Relaxed crystal structures

PtC (R-3m), relaxed in r2SCAN+rVV10:
{"group": "R-3m", "cell": {"a": 2.641, "c": 21.282}, "sites": [["Pt", "6c", 0, 0, 0.2241], ["C", "6c", 0, 0, 0.324]]}

PtC (F-43m), relaxed in r2SCAN+rVV10:
{"group": "F-43m", "cell": {"a": 4.683}, "sites": [["Pt", "4a", 0, 0, 0], ["C", "4c", 0.25, 0.25, 0.25]]}

PtC (P312), relaxed in r2SCAN+rVV10:
{"group": "P312", "cell": {"a": 4.854, "c": 29.04}, "sites": [["Pt", "6l", 0.3333, 0, 0.0387], ["Pt", "2g", 0, 0, 0.1158], ["Pt", "2h", "1/3", "2/3", 0.1157], ["Pt", "2i", "2/3", "1/3", 0.1157], ["Pt", "6l", 0.6666, 0, 0.1924], ["Pt", "6l", 0.3335, 0, 0.2705], ["C", "2h", "1/3", "2/3", 0.3855], ["C", "2i", "2/3", "1/3", 0.3855], ["C", "6l", 0.1667, 0.8333, 0.3854], ["C", "6l", 0.8333, 0.1667, 0.3854], ["C", "1b", 0, 0, 0.5], ["C", "1f", "2/3", "1/3", 0.5], ["C", "3k", 0.5, 0.5, 0.5], ["C", "3k", 0.1667, 0.8333, 0.5]]}

PtC (P-1), relaxed in r2SCAN+rVV10:
{"group": "P-1", "cell": {"a": 4.886, "b": 3.901, "c": 55.276, "alpha": 89.63, "beta": 90.14, "gamma": 65.19}, "sites": [["Pt", "2i", 0.8004, 0.8487, 0.0079], ["Pt", "2i", 0.4007, 0.5464, 0.0237], ["Pt", "2i", 0.001, 0.2442, 0.0396], ["Pt", "2i", 0.6015, 0.942, 0.0554], ["Pt", "2i", 0.2024, 0.6396, 0.0712], ["Pt", "2i", 0.8038, 0.3367, 0.0871], ["Pt", "2i", 0.4048, 0.0349, 0.1028], ["Pt", "2i", 0.0058, 0.7323, 0.1188], ["Pt", "2i", 0.6079, 0.4291, 0.1346], ["Pt", "2i", 0.2086, 0.1266, 0.1502], ["Pt", "2i", 0.8079, 0.8231, 0.1664], ["Pt", "2i", 0.4058, 0.5225, 0.182], ["Pt", "2i", 0.0041, 0.2191, 0.1979], ["Pt", "2i", 0.6019, 0.9178, 0.2138], ["Pt", "2i", 0.1946, 0.6203, 0.2293], ["Pt", "2i", 0.7911, 0.3193, 0.2463], ["Pt", "2i", 0.3955, 0.0199, 0.2609], ["Pt", "2i", -0.0053, 0.7231, 0.2775], ["Pt", "2i", 0.6088, 0.4166, 0.2953], ["Pt", "2i", 0.2058, 0.1462, 0.3084], ["C", "2i", 0.059, 0.5628, 0.3317], ["C", "2i", 0.5363, 0.6342, 0.3287], ["C", "2i", 0.269, 0.6846, 0.3419], ["C", "2i", 0.7712, 0.6815, 0.3419], ["C", "2i", 0.2199, 0.835, 0.3659], ["C", "2i", 0.7196, 0.8354, 0.3656], ["C", "2i", 0.4456, 0.9083, 0.3776], ["C", "2i", 0.9484, 0.8999, 0.3778], ["C", "2i", 0.4036, 1.0354, 0.4019], ["C", "2i", 0.9045, 1.0319, 0.402], ["C", "2i", 0.1336, 0.0954, 0.4142], ["C", "2i", 0.6336, 0.0957, 0.4142], ["C", "2i", 0.0942, 0.2146, 0.4386], ["C", "2i", 0.5942, 0.2147, 0.4386], ["C", "2i", 0.3249, 0.2731, 0.4509], ["C", "2i", 0.8251, 0.2725, 0.4509], ["C", "2i", 0.2872, 0.3871, 0.4754], ["C", "2i", 0.7874, 0.3868, 0.4754], ["C", "2i", 0.0186, 0.4436, 0.4877], ["C", "2i", 0.5186, 0.4436, 0.4877]]}

PtC (P21/m), relaxed in r2SCAN+rVV10:
{"group": "P2_1/m", "cell": {"a": 3.754, "b": 4.172, "c": 61.998, "beta": 91.2}, "sites": [["Pt", "2e", 0.0054, 0.25, 0.0158], ["Pt", "2e", 0.5056, 0.75, 0.0158], ["Pt", "2e", 0.0163, 0.75, 0.0474], ["Pt", "2e", 0.5164, 0.25, 0.0473], ["Pt", "2e", 0.0274, 0.25, 0.0789], ["Pt", "2e", 0.5271, 0.75, 0.0789], ["Pt", "2e", 0.0382, 0.75, 0.1104], ["Pt", "2e", 0.5381, 0.25, 0.1105], ["Pt", "2e", 0.0485, 0.25, 0.1421], ["Pt", "2e", 0.5493, 0.75, 0.142], ["Pt", "2e", 0.0591, 0.75, 0.1738], ["Pt", "2e", 0.5597, 0.25, 0.1735], ["Pt", "2e", 0.071, 0.25, 0.2051], ["Pt", "2e", 0.568, 0.75, 0.2053], ["Pt", "2e", 0.0787, 0.75, 0.2363], ["Pt", "2e", 0.5797, 0.25, 0.2371], ["Pt", "2e", 0.0877, 0.25, 0.2688], ["Pt", "2e", 0.5912, 0.75, 0.2678], ["Pt", "2e", 0.0892, 0.75, 0.3017], ["Pt", "2e", 0.6209, 0.25, 0.3], ["C", "4f", 0.2595, 0.0794, 0.3245], ["C", "4f", 0.3835, 0.5832, 0.3438], ["C", "4f", 0.5086, 0.0821, 0.3622], ["C", "4f", 0.6374, 0.5829, 0.3807], ["C", "4f", 0.7687, 0.0828, 0.3991], ["C", "4f", 0.901, 0.5825, 0.4175], ["C", "4f", 1.0338, 0.0828, 0.4358], ["C", "4f", 0.167, 0.5828, 0.4542], ["C", "4f", 0.3002, 0.0826, 0.4725], ["C", "4f", 0.4334, 0.5828, 0.4908]]}

PtC (P3), relaxed in r2SCAN+rVV10:
{"group": "P3", "cell": {"a": 4.871, "c": 47.568}, "sites": [["Pt", "3d", 0.3335, -0.0001, 0], ["Pt", "1a", 0, 0, 0.0475], ["Pt", "1b", "1/3", "2/3", 0.0475], ["Pt", "1c", "2/3", "1/3", 0.0475], ["Pt", "3d", 0.6666, 0.0001, 0.094], ["Pt", "3d", 0.3334, 0, 0.1408], ["Pt", "1a", 0, 0, 0.1876], ["Pt", "1b", "1/3", "2/3", 0.1877], ["Pt", "1c", "2/3", "1/3", 0.1877], ["Pt", "3d", 0.6667, 0, 0.2346], ["Pt", "3d", 0.3333, 0, 0.2814], ["Pt", "1a", 0, 0, 0.3283], ["Pt", "1b", "1/3", "2/3", 0.3283], ["Pt", "1c", "2/3", "1/3", 0.3283], ["Pt", "3d", 0.6669, 0, 0.3752], ["Pt", "3d", 0.3334, 0, 0.422], ["Pt", "1a", 0, 0, 0.469], ["Pt", "1b", "1/3", "2/3", 0.4687], ["Pt", "1c", "2/3", "1/3", 0.4687], ["Pt", "3d", 0.6651, -0.0003, 0.5157], ["Pt", "3d", 0.3472, 0.0009, 0.5631], ["Pt", "1a", 0, 0, 0.6042], ["C", "1a", 0, 0, 0.6496], ["C", "1c", "2/3", "1/3", 0.6511], ["C", "3d", 0.5003, 0.4995, 0.6507], ["C", "3d", 0.1678, 0.832, 0.6501], ["C", "1b", "1/3", "2/3", 0.7202], ["C", "1c", "2/3", "1/3", 0.7202], ["C", "3d", 0.1667, 0.8333, 0.7202], ["C", "3d", 0.8333, 0.1667, 0.7202], ["C", "1a", 0, 0, 0.7902], ["C", "1c", "2/3", "1/3", 0.7902], ["C", "3d", 0.5, 0.5, 0.7902], ["C", "3d", 0.1667, 0.8333, 0.7902], ["C", "1b", "1/3", "2/3", 0.8602], ["C", "1c", "2/3", "1/3", 0.8602], ["C", "3d", 0.1667, 0.8333, 0.8602], ["C", "3d", 0.8333, 0.1667, 0.8602], ["C", "1a", 0, 0, 0.9302], ["C", "1c", "2/3", "1/3", 0.9301], ["C", "3d", 0.5, 0.4999, 0.9302], ["C", "3d", 0.1666, 0.8333, 0.9302]]}

PtC (P1), relaxed in r2SCAN+rVV10:
{"group": "P1", "cell": {"a": 4.871, "b": 4.871, "c": 47.525, "alpha": 89.54, "beta": 89.54, "gamma": 119.98}, "sites": [["Pt", "1a", 0.3333, 0, 0], ["Pt", "1a", -0.0002, 0.3335, 0], ["Pt", "1a", 0.6663, 0.6665, 0.0003], ["Pt", "1a", -0.0074, -0.0072, 0.0476], ["Pt", "1a", 0.3251, 0.6591, 0.0476], ["Pt", "1a", 0.6588, 0.3253, 0.0476], ["Pt", "1a", 0.6513, -0.0151, 0.0942], ["Pt", "1a", -0.0154, 0.6515, 0.0942], ["Pt", "1a", 0.3182, 0.3185, 0.0942], ["Pt", "1a", 0.3106, -0.0225, 0.141], ["Pt", "1a", -0.0228, 0.3108, 0.141], ["Pt", "1a", 0.6438, 0.6441, 0.141], ["Pt", "1a", -0.0302, -0.03, 0.1879], ["Pt", "1a", 0.3031, 0.6367, 0.1879], ["Pt", "1a", 0.6364, 0.3033, 0.1879], ["Pt", "1a", 0.6291, -0.0374, 0.2349], ["Pt", "1a", -0.0377, 0.6293, 0.2349], ["Pt", "1a", 0.2956, 0.2958, 0.2349], ["Pt", "1a", 0.2883, -0.0448, 0.2818], ["Pt", "1a", -0.045, 0.2885, 0.2818], ["Pt", "1a", 0.6217, 0.6219, 0.2818], ["Pt", "1a", -0.0524, -0.0522, 0.3287], ["Pt", "1a", 0.2809, 0.6144, 0.3287], ["Pt", "1a", 0.6142, 0.2811, 0.3287], ["Pt", "1a", 0.6066, -0.0601, 0.3756], ["Pt", "1a", -0.0603, 0.6069, 0.3756], ["Pt", "1a", 0.2731, 0.2733, 0.3756], ["Pt", "1a", 0.2653, -0.068, 0.4225], ["Pt", "1a", -0.0682, 0.2655, 0.4225], ["Pt", "1a", 0.5984, 0.5986, 0.4225], ["Pt", "1a", -0.0758, -0.0756, 0.4695], ["Pt", "1a", 0.2574, 0.5911, 0.4693], ["Pt", "1a", 0.591, 0.2576, 0.4693], ["Pt", "1a", 0.5829, -0.0818, 0.5163], ["Pt", "1a", -0.082, 0.5831, 0.5163], ["Pt", "1a", 0.2521, 0.2523, 0.5162], ["Pt", "1a", 0.2575, -0.0884, 0.5639], ["Pt", "1a", -0.0885, 0.258, 0.5639], ["Pt", "1a", 0.5672, 0.5673, 0.5636], ["Pt", "1a", -0.0961, -0.0954, 0.6052], ["C", "1a", 0.8859, 0.0562, 0.6493], ["C", "1a", 0.3884, 0.0561, 0.6505], ["C", "1a", 0.885, 0.5528, 0.6502], ["C", "1a", 0.3846, 0.5537, 0.6509], ["C", "1a", 0.0542, 0.8879, 0.6493], ["C", "1a", 0.5508, 0.887, 0.6502], ["C", "1a", 0.0541, 0.3904, 0.6505], ["C", "1a", 0.5516, 0.3866, 0.6509], ["C", "1a", 0.0429, 0.8759, 0.72], ["C", "1a", 0.5429, 0.8759, 0.7201], ["C", "1a", 0.0429, 0.3759, 0.7201], ["C", "1a", 0.5429, 0.3759, 0.7201], ["C", "1a", 0.2096, 0.2093, 0.7201], ["C", "1a", 0.7095, 0.2093, 0.7201], ["C", "1a", 0.2096, 0.7093, 0.7201], ["C", "1a", 0.7095, 0.7092, 0.7201], ["C", "1a", 0.8651, 0.0318, 0.7902], ["C", "1a", 0.3651, 0.0318, 0.7902], ["C", "1a", 0.8651, 0.5318, 0.7902], ["C", "1a", 0.3651, 0.5318, 0.7902], ["C", "1a", 0.0318, 0.8651, 0.7902], ["C", "1a", 0.5318, 0.8651, 0.7902], ["C", "1a", 0.0318, 0.3651, 0.7902], ["C", "1a", 0.5318, 0.3651, 0.7902], ["C", "1a", 0.0209, 0.8541, 0.8603], ["C", "1a", 0.5209, 0.8541, 0.8603], ["C", "1a", 0.0209, 0.3541, 0.8603], ["C", "1a", 0.5209, 0.3541, 0.8603], ["C", "1a", 0.1876, 0.1874, 0.8603], ["C", "1a", 0.6876, 0.1874, 0.8603], ["C", "1a", 0.1876, 0.6874, 0.8603], ["C", "1a", 0.6876, 0.6874, 0.8603], ["C", "1a", 0.843, 0.0096, 0.9303], ["C", "1a", 0.3431, 0.0097, 0.9305], ["C", "1a", 0.843, 0.5098, 0.9303], ["C", "1a", 0.3432, 0.5098, 0.9303], ["C", "1a", 0.0096, 0.843, 0.9303], ["C", "1a", 0.5098, 0.843, 0.9303], ["C", "1a", 0.0097, 0.343, 0.9305], ["C", "1a", 0.5098, 0.3432, 0.9303]]}

PtC (P-1), relaxed in r2SCAN+rVV10:
{"group": "P-1", "cell": {"a": 3.511, "b": 4.225, "c": 64.659, "alpha": 88.38, "beta": 88.78, "gamma": 90.02}, "sites": [["Pt", "2i", 0.9936, 0.1999, 0.016], ["Pt", "2i", 0.4937, 0.6998, 0.016], ["Pt", "2i", 0.9812, 0.5993, 0.048], ["Pt", "2i", 0.4814, 0.0992, 0.048], ["Pt", "2i", 0.9693, 0.9982, 0.08], ["Pt", "2i", 0.4689, 0.4985, 0.08], ["Pt", "2i", 0.9571, 0.3973, 0.112], ["Pt", "2i", 0.4566, 0.8973, 0.1121], ["Pt", "2i", 0.9439, 0.7968, 0.1441], ["Pt", "2i", 0.4447, 0.2963, 0.1441], ["Pt", "2i", 0.9313, 0.195, 0.1762], ["Pt", "2i", 0.4321, 0.6954, 0.176], ["Pt", "2i", 0.9198, 0.5943, 0.208], ["Pt", "2i", 0.4167, 0.0959, 0.2082], ["Pt", "2i", 0.9027, 0.9974, 0.2397], ["Pt", "2i", 0.403, 0.4958, 0.2404], ["Pt", "2i", 0.8874, 0.407, 0.2725], ["Pt", "2i", 0.3921, 0.9051, 0.2716], ["Pt", "2i", 0.8699, 0.8325, 0.3056], ["Pt", "2i", 0.3966, 0.3345, 0.3039], ["C", "2i", 0.0026, 0.1551, 0.3283], ["C", "2i", 0.0076, 0.4921, 0.3283], ["C", "2i", 0.105, 0.6496, 0.347], ["C", "2i", 0.1037, 0.9822, 0.347], ["C", "2i", 0.2028, 0.1406, 0.365], ["C", "2i", 0.2029, 0.4755, 0.365], ["C", "2i", 0.3049, 0.6337, 0.3831], ["C", "2i", 0.305, 0.9669, 0.3831], ["C", "2i", 0.41, 0.1257, 0.4011], ["C", "2i", 0.4099, 0.4593, 0.4011], ["C", "2i", 0.5162, 0.6177, 0.4191], ["C", "2i", 0.5162, 0.9519, 0.4191], ["C", "2i", 0.6232, 0.1103, 0.4371], ["C", "2i", 0.6232, 0.4439, 0.4371], ["C", "2i", 0.7307, 0.6025, 0.4551], ["C", "2i", 0.7307, 0.9361, 0.4551], ["C", "2i", 0.8384, 0.0946, 0.473], ["C", "2i", 0.8384, 0.4286, 0.473], ["C", "2i", 0.9461, 0.587, 0.491], ["C", "2i", 0.9461, 0.9207, 0.491]]}

PtC (P21/m), relaxed in r2SCAN+rVV10:
{"group": "P2_1/m", "cell": {"a": 3.758, "b": 4.168, "c": 49.586, "beta": 89.3}, "sites": [["Pt", "2e", -0.0035, 0.25, 0.0198], ["Pt", "2e", -0.0159, 0.25, 0.0985], ["Pt", "2e", -0.0319, 0.25, 0.1776], ["Pt", "2e", -0.0428, 0.25, 0.2558], ["Pt", "2e", 0.5469, 0.25, 0.743], ["Pt", "2e", 0.5289, 0.25, 0.8226], ["Pt", "2e", 0.5166, 0.25, 0.9013], ["Pt", "2e", 0.503, 0.25, 0.9804], ["Pt", "2e", 0.4905, 0.25, 0.059], ["Pt", "2e", 0.4764, 0.25, 0.1383], ["Pt", "2e", 0.4619, 0.25, 0.2163], ["Pt", "2e", 0.4364, 0.25, 0.2982], ["Pt", "2e", 1.0309, 0.25, 0.704], ["Pt", "2e", 1.0377, 0.25, 0.7827], ["Pt", "2e", 1.0226, 0.25, 0.8621], ["Pt", "2e", 1.0098, 0.25, 0.9407], ["C", "4f", -0.0549, 0.0829, 0.3968], ["C", "4f", 0.1744, 0.0821, 0.6262], ["C", "4f", 0.0674, 0.5827, 0.4198], ["C", "4f", 0.2904, 0.5831, 0.6492], ["C", "4f", 0.1906, 0.0825, 0.4427], ["C", "4f", 0.4048, 0.0793, 0.6733], ["C", "4f", 0.3141, 0.5827, 0.4656], ["C", "4f", 0.438, 0.0826, 0.4886]]}
